Relaxed point defects in Ge2Te3 (P-31m)

Each is one defect in a periodic cell, named by the atoms that it adds and removes. Nearby atoms may have rearranged, and its site needn't be the most stable one. Unless it was free, the lattice is the bulk crystal's, which may come from another functional.

One Ge vacancy (Ge23Te36), relaxed in r2SCAN+rVV10:
59
Lattice="-10.4035 -6.0065 0 10.4035 -6.0065 0 0 0 14.1599" pbc="T T T"
Ge -0.074 -8.162 0.073
Ge -6.996 -4.161 0.102
Ge 6.823 -4.109 0.062
Ge 3.426 -2.166 0.051
Ge -3.534 -6.136 1.26
Ge 3.418 -6.118 1.326
Te -0.269 -0.458 1.61
Te -1.335 -9.904 2.014
Te -4.799 -8.271 1.96
Te 2.173 -8.273 1.993
Te -7.914 -6.166 2.017
Te -1.08 -6.228 2
Te 5.908 -6.133 1.957
Te -4.782 -4.02 1.997
Te 2.15 -3.975 1.956
Te 4.662 -8.236 5.234
Te 0.95 -6.088 5.235
Te 7.892 -6.085 5.241
Te -2.256 -3.928 5.182
Te 1.194 -2.225 5.242
Te 1.201 -9.95 5.26
Te -2.277 -8.245 5.254
Te -5.991 -6.089 5.25
Te 4.664 -3.95 5.261
Ge -3.498 -6.07 5.907
Ge 3.422 -6.097 5.953
Ge -0.039 -0.082 5.959
Ge -0.045 -4.084 7.108
Ge -3.504 -2.087 7.106
Ge 3.436 -2.089 7.15
Ge -0.052 -8.09 7.154
Ge -6.97 -4.095 7.155
Ge 6.885 -4.082 7.153
Ge -3.505 -6.083 8.318
Ge 3.421 -6.098 8.365
Ge -0.04 -0.083 8.367
Te -1.283 -9.945 9.047
Te -4.743 -8.23 9.03
Te -7.961 -6.089 9.049
Te -1.033 -6.087 9.036
Te 5.91 -6.1 9.03
Te -4.745 -3.944 9.035
Te 2.177 -3.942 9.029
Te -1.285 -2.237 9.031
Te 2.181 -8.246 9.067
Te -2.323 -4.024 12.201
Te -2.278 -8.282 12.32
Te 4.63 -8.267 12.335
Te -6.02 -6.135 12.324
Te 0.945 -6.132 12.335
Te 7.853 -6.098 12.292
Te 4.648 -3.974 12.313
Te 1.183 -2.272 12.296
Te 1.127 -10.101 12.415
Ge -3.539 -6.145 13.003
Ge 3.426 -6.099 13.085
Ge -0.119 -0.211 13.119
Ge -3.643 -2.143 14.046
Ge -0.029 -4.24 14.054
